Relaxed structures: amorphous Al46Si39Hf15 oxide

A learned potential made each cell by melting and quenching, and DFT then relaxed it at 0 K.

A cell of the glass, with its volume free (Al16Hf5O62Si14), relaxed in r2SCAN+rVV10:
97
Lattice="10.7744 0 0 0 10.7744 0 0 0 10.7744" pbc="T T T"
O 10.222 2.42 0.102
O 9.697 5.022 0.071
O 5.831 5.906 0.199
Si 6.088 1.791 0.435
O 7.65 1.459 0.547
O 5.883 3.441 0.532
O 3.657 8.914 0.605
O 9.637 9.532 0.572
O 2.192 6.582 0.77
Si 10.469 3.852 0.918
O 1.239 4.221 1.17
Al 9.057 1.67 1.519
O 9.447 7.087 1.528
Al 2.412 8.187 1.513
Al 5.954 4.772 1.723
O 5.315 1.343 1.809
Al 2.4 5.304 2.015
Al 10.027 8.797 2.085
O 9.542 3.364 2.207
O 7.619 5.165 2.212
O 4.312 5.356 2.297
O 0.927 8.505 2.516
O 10.076 0.684 2.594
O 6.705 10.203 2.733
Al 8.274 6.664 2.811
O 6.477 7.523 2.971
O 3.362 7.944 2.984
Si 6.246 0.957 3.059
O 7.626 1.838 3.109
Al 4.711 6.924 3.217
O 8.721 8.524 3.266
O 6.126 3.891 3.538
O 1.827 5.877 3.492
Si 7.163 8.933 3.544
O 1.298 2.17 3.794
Hf 8.139 3.724 3.782
Si 10.698 1.299 3.969
Al 1.756 7.569 3.963
O 9.067 5.844 4.194
O 5.374 0.929 4.416
O 3.529 3.296 4.399
Al 4.78 4.425 4.506
O 9.656 2.365 4.719
O 4.803 6.144 4.736
O 0.311 0.143 5.008
Si 2.25 2.625 5.033
O 2.302 8.832 5.132
O 6.981 9.088 5.114
O 0.638 7.086 5.345
Si 9.931 6.423 5.532
O 2.951 1.049 5.616
Al 1.747 10.349 5.738
Si 4.629 0.802 5.825
O 7.594 3.066 5.917
O 9.175 7.782 6.055
O 1.556 3.37 6.241
O 5.306 4.383 6.288
O 6.886 6.722 6.263
Si 7.613 8.107 6.266
Al 9.097 2.106 6.396
O 9.938 5.145 6.473
Al 5.268 6.231 6.581
O 8.792 0.428 6.69
O 4.849 10.266 6.702
O 3.928 7.289 6.772
O 5.319 1.876 6.857
Si 6.276 3.217 6.884
Hf 2.124 7.713 6.955
Al 0.481 4.333 7.292
O 1.624 9.733 7.383
O 7.466 9.027 7.605
O 10.041 2.774 7.673
O 1.43 5.954 7.67
Si 8.49 10.297 7.967
O 6.604 3.46 8.414
O 5.654 6.091 8.437
Hf 5.598 10.593 8.571
O 9.798 9.686 8.696
O 7.48 0.309 8.927
O 1.389 1.392 8.944
Al 1.875 10.582 8.912
O 0.716 4.143 9.11
O 2.822 7.609 9.118
O 3.588 10.171 9.104
Al 0.135 2.479 9.189
O 5.448 8.628 9.519
Hf 5.316 4.469 9.579
O 3.397 4.567 9.615
Hf 1.858 5.728 9.663
Al 6.352 7.082 9.721
Si 3.787 8.714 9.822
O 5.292 1.293 9.907
O 8.048 7.075 9.99
O 10.596 7.4 9.982
Si 10.468 9.093 10.043
O 1.205 9.582 10.188
Si 9.361 6.593 10.737

A cell of the glass, with its volume free (Al16Hf6O64Si14), relaxed in r2SCAN+rVV10:
100
Lattice="10.7847 0 0 0 10.7847 0 0 0 10.7847" pbc="T T T"
Hf 7.26 0.706 0.016
Al 4.462 9.79 0.235
O 8.625 2.507 0.338
O 1.841 4.548 0.548
O 1.778 0.862 0.747
O 5.057 8.125 0.713
Hf 8.64 6 0.887
Si 6.205 3.922 1.014
O 6.171 2.296 1.104
O 4.38 0.327 1.323
Al 4.341 2.121 1.305
O 9.848 7.6 1.326
O 0.798 9.349 1.541
O 7.286 4.83 1.732
O 4.781 4.132 1.838
O 7.504 10.713 1.825
O 9.955 4.709 1.938
Si 1.039 0.148 1.974
O 10.355 0.802 2.112
Hf 9.595 2.607 2.224
Hf 1.188 4.921 2.267
Si 4.884 7.833 2.359
Si 0.222 8.061 2.4
O 3.947 6.51 2.47
O 1.193 6.833 2.657
O 3.839 1.986 3.016
O 0.748 3.012 2.989
O 4.229 9.129 2.995
Si 4.248 5.05 3.094
O 6.302 7.385 3.078
Al 4.062 0.104 3.18
O 2.045 0.274 3.258
Si 7.49 0.486 3.334
O 8.131 2.016 3.349
O 2.836 4.382 3.515
O 10.33 8.56 3.729
O 5.894 0.541 3.822
Hf 2.196 2.273 4.111
O 5.396 5.197 4.233
Si 6.452 6.443 4.424
O 8.188 10.36 4.433
O 7.982 5.88 4.513
O 0.445 1.592 5.14
O 3.834 0.346 5.161
O 1.821 7.83 5.313
Al 0.17 8.264 5.297
O 9.988 4.274 5.365
Al 5.633 0.517 5.57
Si 9.063 5.544 5.698
O 6.033 7.293 5.735
O 2.135 3.445 5.929
Al 0.328 3.138 5.992
O 10.061 6.87 5.991
Al 8.505 9.969 6.077
O 10.281 9.629 6.165
O 6.363 9.917 6.363
O 6.276 1.876 6.526
O 3.407 6.021 6.522
Al 0.085 0.503 6.552
Si 2.773 7.518 6.56
O 3.789 8.857 6.602
Si 3.267 10.423 6.601
O 8.913 0.692 6.947
Si 6.376 8.365 6.909
O 1.736 10.675 6.89
O 8.057 8.424 6.952
Al 3.008 4.467 7.141
O 8.357 5.609 7.149
O 0.201 2.281 7.506
O 4.233 0.48 7.592
Al 7.741 1.785 7.64
Al 9.113 7.138 7.558
O 1.963 7.607 7.942
Al 5.143 1.869 7.972
O 4.403 3.526 8.032
O 8.594 3.042 8.424
O 5.934 7.933 8.389
O 1.698 4.331 8.467
Si 1.058 2.808 8.798
O 6.534 1.565 9.004
O 2.126 1.668 9.018
O 9.87 7.67 8.962
Al 1.85 8.431 9.423
O 3.743 5.48 9.565
O 0.665 9.793 9.578
Si 4.508 4.085 9.652
Si 9.202 3.401 9.835
Al 1.905 0.24 9.94
O 3.106 9.658 9.936
O 10.781 3.018 9.983
Al 2.049 5.585 9.966
O 8.743 10.466 10.047
O 9.055 4.988 10.097
Al 6.319 8.231 10.063
O 6.015 4.399 10.241
O 6.007 9.984 10.199
Hf 9.812 8.889 10.422
O 4.001 2.795 10.483
O 1.464 7.128 10.465
O 7.779 7.597 10.706

A cell of the glass, with its volume free (Al16Hf6O64Si14), relaxed in r2SCAN+rVV10:
100
Lattice="10.7355 0 0 0 10.7355 0 0 0 10.7355" pbc="T T T"
O 4.349 4.78 0.002
O 7.878 9.725 0.115
O 7.105 4.518 0.226
Al 2.493 4.617 0.331
Al 2.299 8.442 0.485
O 0.626 4.298 0.585
O 6.487 7.028 0.601
Al 0.517 2.514 0.681
O 2.569 2.773 0.71
O 9.561 1.812 0.831
O 9.027 6.199 0.882
Al 6.425 10.424 0.864
Si 7.489 5.805 1.122
O 3.482 7.3 1.432
O 5.384 2.858 1.521
O 2.579 9.832 1.538
O 7.409 0.607 2.142
O 5.226 10.436 2.14
Si 8.776 1.462 2.222
O 2.704 4.828 2.16
O 1.01 2.17 2.493
Al 2.723 2.926 2.575
Si 3.631 10.389 2.571
O 7.275 5.592 2.714
Si 3.341 6.256 2.713
O 3.607 1.304 2.807
Hf 5.732 1.667 2.933
O 8.17 2.738 3.055
O 9.793 0.669 3.224
O 4.826 5.909 3.193
Si 0.327 1.461 3.809
Si 6.274 6.193 3.816
O 2.589 6.962 3.955
O 6.532 7.839 3.996
O 3.66 9.624 3.974
O 2.765 3.217 4.296
O 9.293 5.151 4.439
Al 8.85 3.496 4.468
O 5.286 2.476 4.715
O 1.162 0.497 4.778
O 10.518 2.671 4.795
Al 3.283 8.236 4.889
O 6.338 5.499 5.272
Si 6.154 8.511 5.423
Si 3.63 2.639 5.524
O 10.705 7.126 5.479
O 6.136 10.118 5.608
Si 9.863 5.805 5.768
O 3.456 0.977 5.856
O 7.944 3.106 5.894
O 4.721 7.78 5.86
Si 2.13 0.078 6.022
O 2.118 9.128 6.001
Al 6.185 3.124 6.281
Al 0.614 3.115 6.363
O 4.471 3.753 6.492
O 7.142 7.94 6.581
O 2.297 3.018 6.739
O 10.583 4.615 6.65
Al 0.877 7.979 6.67
O 8.742 6.064 6.992
Si 6.031 0.034 7.142
O 5.92 1.598 7.11
Hf 5.798 6.14 7.175
O 1.426 0.34 7.478
Al 8.636 7.771 7.495
O 10.359 2.224 7.565
O 1.855 6.9 7.596
O 6.63 4.391 7.736
O 10.278 8.535 7.654
Hf 8.659 3.855 7.845
Al 3.401 4.002 7.945
O 4.781 9.99 7.897
O 7.362 10.339 8.004
O 4.171 5.67 8.241
Si 0.344 1.057 8.465
O 1.926 4.459 8.908
Si 1.565 6.055 8.911
O 6.062 7.232 8.878
O 7.701 2.47 9.004
O 10.006 0.065 9.094
O 4.093 2.807 9.11
O 8.568 7.881 9.249
O 0.055 6.458 9.411
Si 4.314 9.757 9.431
Hf 8.115 0.611 9.521
O 9.465 4.262 9.471
Al 10.305 8.265 9.487
O 3.381 8.444 9.7
O 1.127 1.745 9.76
O 3.554 0.273 10.018
Al 2.932 1.831 9.988
Al 7.07 8.238 10.095
Hf 4.551 6.649 10.198
Hf 5.893 3.137 10.294
O 2.359 6.344 10.333
O 5.566 9.307 10.397
O 6.337 1.127 10.546
Al 10.102 5.313 10.624
O 0.702 8.713 10.653

A cell of the glass, with its volume free (Al16Hf5O62Si14), relaxed in r2SCAN+rVV10:
97
Lattice="10.6102 0 0 0 10.6102 0 0 0 10.6102" pbc="T T T"
O 9.699 5.997 0.227
Hf 7.603 8.028 0.237
Al 0.534 2.485 0.339
Si 1.796 7.958 0.286
O 8.319 0.791 0.644
Al 7.304 2.19 0.707
O 3.508 2.167 0.806
O 6.492 6.36 1.061
O 3.014 8.637 1.085
O 0.568 7.929 1.344
O 5.888 1.512 1.553
O 5.184 4.339 1.565
Si 10.145 6.704 1.623
O 7.922 3.371 1.77
O 6.795 9.06 1.819
O 0.225 2.576 1.994
Al 4.627 2.685 1.988
O 8.746 7.45 2.09
Al 5.915 10.506 2.232
Si 5.971 5.559 2.364
O 0.227 5.735 2.683
Al 3.001 9.081 2.75
O 4.373 10.196 2.99
O 4.947 6.529 3.112
Si 7.833 3.647 3.342
O 9.887 9.599 3.336
O 1.933 10.415 3.304
O 7.069 5.09 3.442
Hf 8.06 8.877 3.435
O 3.877 2.423 3.505
O 7.028 0.113 3.596
Si 10.603 2.742 3.559
O 9.309 3.631 3.983
O 2.908 7.795 3.953
Si 0.455 10.428 4.019
Al 1.07 5.369 4.133
O 6.899 2.625 4.19
O 1.214 3.576 4.241
O 2.925 5.183 4.24
Al 3.627 0.644 4.273
O 10.496 1.309 4.268
Si 3.839 6.537 4.277
Al 2.946 3.277 4.794
Si 6.772 1.14 4.86
O 7.076 8.136 4.886
O 5.216 0.968 5.332
O 2.605 1.62 5.399
O 0.667 9.795 5.479
O 0.561 6.056 5.571
O 4.66 6.392 5.722
O 7.958 0.716 5.837
O 3.383 9.907 5.764
Al 6.282 7.298 6.161
O 7.392 5.899 6.312
O 3.828 3.54 6.361
Si 1.937 9.569 6.441
Al 9.18 0.923 7.003
Hf 3.785 1.177 7
Al 4.135 5.138 6.993
O 10.052 2.451 7.116
O 7.08 3.107 7.096
Al 1.008 6.43 7.142
O 1.474 8.216 7.225
Si 7.227 4.702 7.316
O 5.636 8.252 7.453
O 1.968 0.12 7.596
O 2.648 5.772 7.699
O 9.981 10.21 7.876
O 5.485 1.293 8.046
O 5.711 5.046 7.96
O 8.678 4.587 8.237
O 10.178 7.016 8.166
Si 10.025 3.506 8.302
O 0.54 4.686 8.346
Si 6.788 2.1 8.387
O 8.115 1.138 8.496
Al 0.029 8.669 8.466
O 3.046 1.739 8.928
Si 5.075 8.614 8.928
O 3.866 9.698 9.011
Al 9.155 6.053 9.204
Al 2.094 5.109 9.303
Al 2.307 10.58 9.344
O 7.443 6.48 9.417
O 3.869 4.292 9.581
O 4.684 7.106 9.599
O 1.335 9.015 9.691
O 9.863 2.757 9.751
O 6.704 2.96 9.802
Hf 9.507 0.291 9.853
O 6.315 9.119 9.861
Hf 5.607 5.488 10.003
O 9.252 8.889 9.96
Si 3.19 2.869 10.054
O 0.884 0.827 10.329
O 1.73 3.605 10.316
O 1.977 6.488 10.305

A cell of the glass, with its volume free (Al16Hf5O62Si14), relaxed in r2SCAN+rVV10:
97
Lattice="10.7335 0 0 0 10.7335 0 0 0 10.7335" pbc="T T T"
O 4.489 2.085 0.085
O 9.642 5.641 0.261
O 2.537 8.23 0.282
O 2.002 2.752 0.729
Si 0.865 8.208 0.744
O 9.864 8.681 0.936
O 6.601 0.27 1.04
Si 0.448 2.783 1.002
O 5.426 4.202 1.119
Si 6.797 5.118 1.102
O 5.003 7.985 1.08
Al 10.093 10.458 1.392
Al 3.414 2.056 1.496
O 1.061 9.787 1.479
O 8.044 4.269 1.649
Si 9.522 5.064 1.743
O 3.616 0.427 1.944
O 1.058 7.058 1.935
O 0.188 1.41 1.957
O 10.675 3.941 2.001
O 7.251 8.663 2.175
O 6.29 6.109 2.302
Si 7.173 10.279 2.334
Si 5.938 7.729 2.374
Al 2.512 9.989 2.445
O 8.736 0.136 2.625
Al 4.675 4.757 2.648
O 3.381 5.867 2.593
O 3.771 3.163 2.824
O 9.485 6.029 3.001
Si 2.304 6.982 2.996
O 2.864 8.485 3.171
Al 0.818 1.576 3.658
O 6.381 10.576 3.705
O 5.337 7.866 3.813
O 1.86 0.14 3.956
Al 8.639 1.002 4.315
O 5.297 4.406 4.28
O 1.641 2.951 4.396
O 7.217 2.107 4.522
O 10.105 1.971 4.593
Si 9.284 5.839 4.617
O 1.907 6.56 4.58
O 7.897 5.073 4.831
Hf 3.539 3.504 4.886
Al 5.876 0.832 5.003
Al 6.823 3.8 4.973
O 9.264 7.325 5.215
O 10.42 4.904 5.28
O 4.214 10.083 5.327
Al 5.14 8.469 5.388
Si 2.581 10.316 5.384
O 8.819 10.404 5.382
O 4.579 1.966 5.521
Al 0.236 3.329 5.516
O 1.822 8.944 5.78
Si 2.345 7.428 5.874
O 3.96 7.361 6.168
O 6.59 8.532 6.303
Hf 8.519 8.749 6.34
O 2.09 0.674 6.415
O 6.463 0.787 6.705
O 6.529 3.605 6.728
O 3.793 4.348 6.701
O 0.963 2.919 7.018
O 1.907 6.834 7.354
Hf 5.08 2.192 7.585
Si 1.738 1.665 7.664
O 6.012 5.926 7.943
O 9.776 7.953 7.867
Si 7.458 0.635 8.036
Hf 3.789 5.906 7.96
Si 6.841 4.493 8.08
O 8.257 9.984 8.123
O 3.256 1.982 8.207
O 8.59 1.756 8.275
Al 0.399 6.908 8.37
O 8.331 4.564 8.563
O 0.279 5.252 8.648
O 0.771 0.956 8.72
O 6.155 0.939 9.022
O 5.833 3.537 9.002
Al 9.954 1.421 9.32
O 4.542 7.495 9.311
Al 6.276 7.04 9.37
Al 9.758 4.621 9.571
O 3.6 4.888 9.573
Hf 9.226 8.863 9.687
O 7.449 8.178 9.784
O 0.434 7.876 9.879
O 4.368 9.958 10.144
Al 4.655 3.749 10.303
O 10.24 2.909 10.35
O 6.748 5.734 10.402
O 9.567 0.129 10.454
Al 5.362 0.542 10.605
Si 4.043 8.469 10.583
